Relaxed surfaces of RhNi3Se8 (R-3)

Miller indices refer to the conventional cell with roughly a = 8.5 Å, c = 10.4 Å. A slab's termination, or an adsorbate's site, needn't be the most stable one. Unless it was free, the lattice is the bulk crystal's, which may come from another functional.

A (10-11) slab (6 Ni, 2 Rh and 16 Se atoms, net moment 0.8 μB), relaxed in RPBE with the first 12 atoms held:
24
Lattice="6.0584 0 0 -0.0277 6.0556 0 0 0 24.8841" pbc="T T F"
Se 2.213 0.814 5.85
Se 5.193 2.302 5.875
Rh 6.044 0.082 6.702
Ni 3.017 2.96 6.724
Se 0.695 3.746 7.166
Se 3.663 5.342 7.158
Se 0.711 0.737 8.98
Se 3.721 2.327 8.98
Ni 3.015 0.011 9.686
Ni 6.03 3.039 9.686
Se 2.282 3.751 10.393
Se 5.291 5.341 10.392
Se 2.276 0.751 11.988
Se 5.27 2.334 11.997
Rh 6.019 0.011 12.734
Ni 2.977 3.047 12.74
Se 0.652 3.737 13.421
Se 3.655 5.358 13.415
Se 0.579 0.707 15.21
Se 3.598 2.307 15.261
Ni 5.918 3.127 15.633
Ni 2.889 5.947 15.637
Se 2.051 3.813 16.505
Se 5.074 5.259 16.497

A (10-11) slab with H added as an adsorbate (1 H, 6 Ni, 2 Rh and 16 Se atoms, net moment 1.7 μB), relaxed in RPBE with the first 12 atoms held:
25
Lattice="-0.0277 6.0556 0 -6.0584 0 0 0 0 24.8841" pbc="T T F"
Se -3.985 3.822 5.861
Se -0.959 5.27 5.872
Ni -0.117 3.134 6.733
Ni -3.148 5.961 6.722
Se -2.438 2.312 7.099
Se -5.46 0.719 7.168
Se -5.383 3.759 8.937
Se -2.38 5.36 8.932
Rh -0.029 0.022 9.662
Ni -3.072 3.05 9.662
Se -3.763 0.74 10.393
Se -0.76 2.341 10.388
Se -3.768 3.759 12.002
Se -0.748 5.35 12.012
Ni -3.038 0.014 12.731
Ni -0.014 3.035 12.714
Se -5.349 0.745 13.375
Se -2.326 2.337 13.382
Se -5.371 3.722 15.228
Se -2.401 5.329 15.218
Ni -3.035 2.935 15.673
Rh -0.025 0.037 15.789
Se -0.852 2.3 16.535
Se -3.811 0.785 16.566
H -0.356 5.663 17.266

A (10-11) slab with S added as an adsorbate (6 Ni, 2 Rh, 1 S and 16 Se atoms, net moment 0.6 μB), relaxed in RPBE with the first 12 atoms held:
25
Lattice="-0.0277 6.0556 0 -6.0584 0 0 0 0 24.8841" pbc="T T F"
Se -3.846 0.814 5.85
Se -0.865 2.302 5.875
Rh -0.014 0.082 6.702
Ni -3.041 2.96 6.724
Se -5.363 3.746 7.166
Se -2.396 5.342 7.158
Se -5.347 0.737 8.98
Se -2.338 2.327 8.98
Ni -3.043 0.011 9.686
Ni -0.028 3.039 9.686
Se -3.777 3.751 10.393
Se -0.767 5.341 10.392
Se -3.795 0.746 11.984
Se -0.784 2.335 11.971
Rh -0.056 0.001 12.744
Ni -3.077 3.038 12.725
Se -5.418 3.74 13.428
Se -2.401 5.348 13.423
Se -5.428 0.713 15.114
Se -2.396 2.373 15.082
Ni -0.032 2.993 15.629
Ni -3.21 6.016 15.615
Se -3.961 3.808 16.426
Se -1.267 6.007 16.924
S -0.585 3.995 17.533

A (10-11) slab with S added as an adsorbate (6 Ni, 2 Rh, 1 S and 16 Se atoms, net moment 0.5 μB), relaxed in RPBE with the first 12 atoms held:
25
Lattice="-0.0277 6.0556 0 -6.0584 0 0 0 0 24.8841" pbc="T T F"
Se -3.985 3.822 5.861
Se -0.959 5.27 5.872
Ni -0.117 3.134 6.733
Ni -3.148 5.961 6.722
Se -2.438 2.312 7.099
Se -5.46 0.719 7.168
Se -5.383 3.759 8.937
Se -2.38 5.36 8.932
Rh -0.029 0.022 9.662
Ni -3.072 3.05 9.662
Se -3.763 0.74 10.393
Se -0.76 2.341 10.388
Se -3.801 3.74 11.982
Se -0.782 5.335 11.964
Ni -0.023 3.057 12.696
Ni -3.113 6.034 12.714
Se -5.413 0.746 13.369
Se -2.347 2.32 13.38
Se -5.464 3.78 15.076
Se -2.518 5.321 15.068
Rh -0.128 0.112 15.627
Ni -3.207 2.921 15.565
Se -3.957 0.821 16.42
Se -1.09 2.218 16.71
S -0.955 0.302 17.875

A (10-11) slab with S added as an adsorbate (6 Ni, 2 Rh, 1 S and 16 Se atoms, net moment 0.7 μB), relaxed in RPBE with the first 12 atoms held:
25
Lattice="-0.0277 6.0556 0 -6.0584 0 0 0 0 24.8841" pbc="T T F"
Se -3.985 3.822 5.861
Se -0.959 5.27 5.872
Ni -0.117 3.134 6.733
Ni -3.148 5.961 6.722
Se -2.438 2.312 7.099
Se -5.46 0.719 7.168
Se -5.383 3.759 8.937
Se -2.38 5.36 8.932
Rh -0.029 0.022 9.662
Ni -3.072 3.05 9.662
Se -3.763 0.74 10.393
Se -0.76 2.341 10.388
Se -3.777 3.767 11.956
Se -0.776 5.362 11.981
Ni -3.072 0.044 12.694
Ni -6.061 3.062 12.688
Se -5.363 0.76 13.413
Se -2.366 2.334 13.375
Se -5.349 3.728 15.039
Se -2.409 5.403 15.046
Rh -0.105 0.055 15.643
Ni -2.968 3.106 15.578
Se -0.861 2.32 16.435
Se -4.133 0.136 16.952
S -3.446 2.16 17.533
